Relaxed surfaces of Rh5Pd2 (R-3m)

Miller indices refer to the conventional cell with roughly a = 2.7 Å, c = 46.1 Å. A slab's termination, or an adsorbate's site, needn't be the most stable one. Unless it was free, the lattice is the bulk crystal's, which may come from another functional.

A (0001) slab (2 Pd and 5 Rh atoms), relaxed in RPBE:
7
Lattice="2.747 0 0 -1.3735 2.379 0 0 0 27.7249" pbc="T T F"
Pd 0 0 7.166
Rh 0 1.586 9.47
Rh 1.373 0.793 11.638
Rh 0 0 13.862
Rh 0 1.586 16.087
Rh 1.373 0.793 18.255
Pd 0 0 20.559

A (0001) slab with H added as an adsorbate (1 H, 8 Pd and 20 Rh atoms), relaxed in RPBE with the first 20 atoms held:
29
Lattice="5.494 0 0 -2.747 4.7579 0 0 0 27.7249" pbc="T T F"
Pd 0 0 5.916
Pd 2.747 0 5.916
Pd -1.373 2.379 5.916
Pd 1.373 2.379 5.916
Rh 0 1.586 8.22
Rh 2.747 1.586 8.22
Rh -1.373 3.965 8.22
Rh 1.373 3.965 8.22
Rh 1.373 0.793 10.388
Rh 4.12 0.793 10.388
Rh 0 3.172 10.388
Rh 2.747 3.172 10.388
Rh 0 0 12.612
Rh 2.747 0 12.612
Rh -1.373 2.379 12.612
Rh 1.373 2.379 12.612
Rh 0 1.586 14.837
Rh 2.747 1.586 14.837
Rh -1.373 3.965 14.837
Rh 1.373 3.965 14.837
Rh 1.374 0.793 17.006
Rh 4.12 0.793 17.006
Rh 0 3.172 17.006
Rh 2.747 3.172 17.016
Pd 2.747 0 19.299
Pd 1.386 2.386 19.331
Pd 4.108 2.386 19.331
Pd 2.747 4.744 19.331
H 0 1.586 20.209

A (0001) slab with H added as an adsorbate (1 H, 8 Pd and 20 Rh atoms), relaxed in RPBE with the first 20 atoms held:
29
Lattice="5.494 0 0 -2.747 4.7579 0 0 0 27.7249" pbc="T T F"
Pd 0 0 5.916
Pd 2.747 0 5.916
Pd -1.373 2.379 5.916
Pd 1.373 2.379 5.916
Rh 0 1.586 8.22
Rh 2.747 1.586 8.22
Rh -1.373 3.965 8.22
Rh 1.373 3.965 8.22
Rh 1.373 0.793 10.388
Rh 4.12 0.793 10.388
Rh 0 3.172 10.388
Rh 2.747 3.172 10.388
Rh 0 0 12.612
Rh 2.747 0 12.612
Rh -1.373 2.379 12.612
Rh 1.373 2.379 12.612
Rh 0 1.586 14.837
Rh 2.747 1.586 14.837
Rh -1.373 3.965 14.837
Rh 1.373 3.965 14.837
Rh 1.373 0.793 17.012
Rh 4.12 0.791 17.005
Rh 0.002 3.173 17.005
Rh 2.745 3.173 17.005
Pd -1.373 2.379 19.277
Pd 1.373 2.392 19.345
Pd 0.012 4.751 19.345
Pd 2.735 4.751 19.345
H 1.373 0.793 20.218

A (0001) slab with H added as an adsorbate (1 H, 8 Pd and 20 Rh atoms), relaxed in RPBE with the first 20 atoms held:
29
Lattice="5.494 0 0 -2.747 4.7579 0 0 0 27.7249" pbc="T T F"
Pd 0 0 5.916
Pd 2.747 0 5.916
Pd -1.373 2.379 5.916
Pd 1.373 2.379 5.916
Rh 0 1.586 8.22
Rh 2.747 1.586 8.22
Rh -1.373 3.965 8.22
Rh 1.373 3.965 8.22
Rh 1.373 0.793 10.388
Rh 4.12 0.793 10.388
Rh 0 3.172 10.388
Rh 2.747 3.172 10.388
Rh 0 0 12.612
Rh 2.747 0 12.612
Rh -1.373 2.379 12.612
Rh 1.373 2.379 12.612
Rh 0 1.586 14.837
Rh 2.747 1.586 14.837
Rh -1.373 3.965 14.837
Rh 1.373 3.965 14.837
Rh 1.37 0.791 17.021
Rh 4.121 0.793 17.016
Rh 0 3.172 17.004
Rh 2.747 3.172 17.016
Pd 2.745 0.001 19.311
Pd 1.373 2.377 19.311
Pd 4.118 2.378 19.311
Pd 2.742 4.755 19.363
H 2.651 4.702 20.919
